Relaxed surfaces of Fe2MoO6 (R3m)

Miller indices refer to the conventional cell with roughly a = 6.6 Å, c = 19.2 Å. A slab's termination, or an adsorbate's site, needn't be the most stable one. Unless it was free, the lattice is the bulk crystal's, which may come from another functional.

A (01-12) slab (24 Fe, 12 Mo and 72 O atoms, net moment 0.3 μB), relaxed in r2SCAN+U with the first 44 atoms held:
108
Lattice="7.4938 0 0 0.0272 13.3292 0 0 0 29.1742" pbc="T T F"
O 2.984 0.01 11.756
O 2.997 6.674 11.756
O 2.845 3.319 11.995
O 2.858 9.984 11.995
O 5.133 1.639 12.234
O 5.146 8.304 12.234
O 5.108 5 12.268
O 5.121 11.665 12.268
Fe 4.563 3.304 13.048
Fe 4.562 6.64 13.032
Fe 4.577 9.969 13.048
Fe 4.575 13.304 13.032
O 6.283 3.313 14.035
O 6.296 9.978 14.035
O 6.157 6.661 14.294
O 6.171 13.326 14.294
O 1.297 1.897 14.613
O 1.318 4.707 14.593
O 3.437 6.646 14.617
O 1.311 8.561 14.613
O 1.331 11.372 14.593
O 3.451 13.311 14.617
O 3.657 3.287 14.713
O 3.671 9.951 14.713
Mo 0.291 3.312 14.948
Mo 0.305 9.976 14.948
Fe 3.08 1.626 15.519
Fe 3.098 4.953 15.52
Fe 3.093 8.291 15.519
Fe 3.112 11.617 15.52
Mo 5.875 6.636 16.041
Mo 5.889 13.301 16.041
O 4.874 1.389 16.44
O 4.913 5.191 16.397
O 4.888 8.053 16.44
O 4.927 11.856 16.397
O 0.049 3.322 16.701
O 0.063 9.987 16.701
O 7.404 6.632 16.94
O 7.417 13.296 16.94
O 2.159 1.648 17.213
O 2.198 4.952 17.179
O 2.173 8.313 17.213
O 2.212 11.616 17.179
O 7.32 1.648 7.515
O 7.329 4.988 7.455
O 7.334 8.313 7.516
O 7.343 11.653 7.455
Fe 0.023 3.313 8.134
Fe 0.036 9.978 8.135
Fe 0.052 6.652 8.189
Fe 0.065 13.316 8.189
O 1.802 6.658 8.99
O 1.816 13.323 8.989
O 1.62 3.329 9.321
O 1.634 9.994 9.321
O 4.251 1.397 9.64
O 4.265 8.061 9.64
O 6.352 3.334 9.739
O 4.245 5.245 9.666
O 6.366 9.998 9.739
O 4.258 11.91 9.666
O 6.591 6.641 9.845
O 6.605 13.306 9.845
Mo 3.254 6.662 9.99
Mo 3.268 13.327 9.99
Fe 6.039 1.649 10.568
Fe 6.037 4.978 10.579
Fe 6.053 8.313 10.569
Fe 6.051 11.643 10.579
Mo 1.327 3.319 11.078
Mo 1.341 9.983 11.079
O 0.377 1.883 11.473
O 0.366 4.739 11.502
O 0.391 8.547 11.472
O 0.38 11.404 11.502
Fe 1.569 3.282 17.991
Fe 1.622 6.611 17.973
Fe 1.578 9.944 17.999
Fe 1.639 13.273 17.963
O 3.193 6.625 19.19
O 3.221 13.306 19.188
O 0.071 3.235 19.345
O 0.099 9.942 19.348
O 0.397 6.53 19.454
O 0.413 13.237 19.456
O 2.726 10.026 19.639
O 2.688 3.317 19.659
Fe 7.251 1.549 20.178
Fe 7.215 4.912 20.157
Fe 7.277 8.214 20.167
Fe 7.243 11.588 20.172
O 5.408 5.116 20.498
O 5.451 8.003 20.527
O 5.43 11.806 20.507
O 5.448 1.355 20.569
Mo 4.329 6.582 20.551
Mo 4.341 13.258 20.558
Mo 2.034 3.272 21.344
Mo 2.077 9.956 21.326
O 1.083 8.46 21.534
O 1.002 1.788 21.571
O 0.919 4.68 21.605
O 0.945 11.359 21.607
O 3.45 6.571 21.984
O 3.443 13.237 21.978
O 3.298 3.289 22.449
O 3.347 9.978 22.426

A (0001) slab (16 Fe, 8 Mo and 48 O atoms), relaxed in r2SCAN+U with the first 50 atoms held:
72
Lattice="6.6357 0 0 -0.0058 11.5568 0 0 0 29.9031" pbc="T T F"
Fe 1.661 0.973 11.733
Fe 4.988 0.984 11.739
Fe 0.008 3.87 11.748
Fe 3.32 3.875 11.75
Fe 1.668 6.762 11.739
Fe 4.976 6.751 11.733
Fe 3.323 9.648 11.748
Fe -0.001 9.654 11.75
O 0.032 1.926 11.814
O 1.64 4.83 11.821
O 4.954 4.817 11.824
O 3.347 7.705 11.814
O 1.633 10.596 11.824
O 4.955 10.608 11.821
O 1.907 1.085 13.749
O 6.623 3.843 13.73
O 5.221 6.863 13.749
O 3.302 9.622 13.73
O 4.762 1.123 13.753
O 3.29 3.579 13.757
O 1.441 6.902 13.753
O 6.605 9.357 13.757
Mo 3.321 1.927 14.4
Mo 0 7.706 14.4
Mo 0.002 3.85 15.488
Mo 3.317 9.628 15.488
O 3.312 1.924 16.173
O 6.616 2.225 16.186
O 1.42 4.654 16.176
O 5.237 4.675 16.184
O 6.627 7.702 16.173
O 3.295 8.004 16.186
O 4.735 10.432 16.176
O 1.916 10.453 16.184
O 0.028 0.012 18.017
O 3.343 5.79 18.017
Fe 3.329 1.947 18.188
Fe 0.006 1.953 18.19
Fe 1.662 4.829 18.173
Fe 4.989 4.84 18.179
Fe 0.008 7.726 18.188
Fe 3.321 7.731 18.19
Fe 1.668 10.618 18.179
Fe 4.977 10.607 18.173
O 3.354 0.004 18.254
O 1.64 2.895 18.265
O 4.961 2.907 18.261
O 0.033 5.782 18.254
O 1.641 8.686 18.261
O 4.955 8.673 18.265
O 3.322 5.764 7.386
O 0.001 11.542 7.386
Mo 3.324 5.769 9.072
Mo 0.003 11.548 9.072
O 1.459 0.803 9.781
O 5.22 0.839 9.786
O 3.29 4.113 9.791
O 1.9 6.618 9.786
O 4.774 6.581 9.781
O 6.605 9.892 9.791
O 3.343 1.935 11.618
O 0.023 7.713 11.618
O 6.6 1.7 20.124
O 1.883 4.905 20.116
O 4.811 4.972 20.118
O 3.28 7.479 20.124
O 5.198 10.684 20.116
O 1.491 10.75 20.118
Mo 0.011 0.005 20.76
Mo 3.326 5.784 20.76
O 3.327 5.777 22.44
O 0.006 11.555 22.44

A (10-11) slab (8 Fe, 4 Mo and 24 O atoms), relaxed in r2SCAN+U with the first 13 atoms held:
36
Lattice="6.6357 0 0 -3.3143 6.7211 0 0 0 25.9069" pbc="T T F"
Fe 0.013 3.313 10.984
Fe 3.325 3.314 10.978
O 3.3 1.316 11.29
O -0.004 1.389 11.582
Mo 3.326 6.41 12.086
O 0.037 3.933 12.827
O 3.348 3.703 12.887
O -1.869 6.02 13.042
O 1.912 6.027 13.08
Fe -1.642 4.13 13.751
Fe 1.666 4.127 13.764
O 1.425 2.264 14.503
O 5.242 2.265 14.481
O -0.001 2.701 7.672
O 3.318 2.809 7.71
Fe 1.66 2.419 8.289
Fe 4.982 2.419 8.294
O 1.883 0.553 8.925
O 4.732 0.555 8.924
Mo 3.308 0.186 9.914
O 1.649 3.154 10.121
O 4.972 3.157 10.127
O -0.008 5.255 10.482
O 3.298 5.347 10.69
Mo 0.006 1.931 15.526
O -1.661 4.945 15.504
O 1.624 4.952 15.512
O -0.007 0.321 16.326
Fe 3.326 5.085 16.375
Fe 0.004 5.205 16.398
O -0.016 3.214 16.752
O 3.298 0.15 17.159
O 3.305 3.472 17.287
Mo 3.299 1.784 18.141
O 1.937 1.738 19.134
O 4.652 1.732 19.147
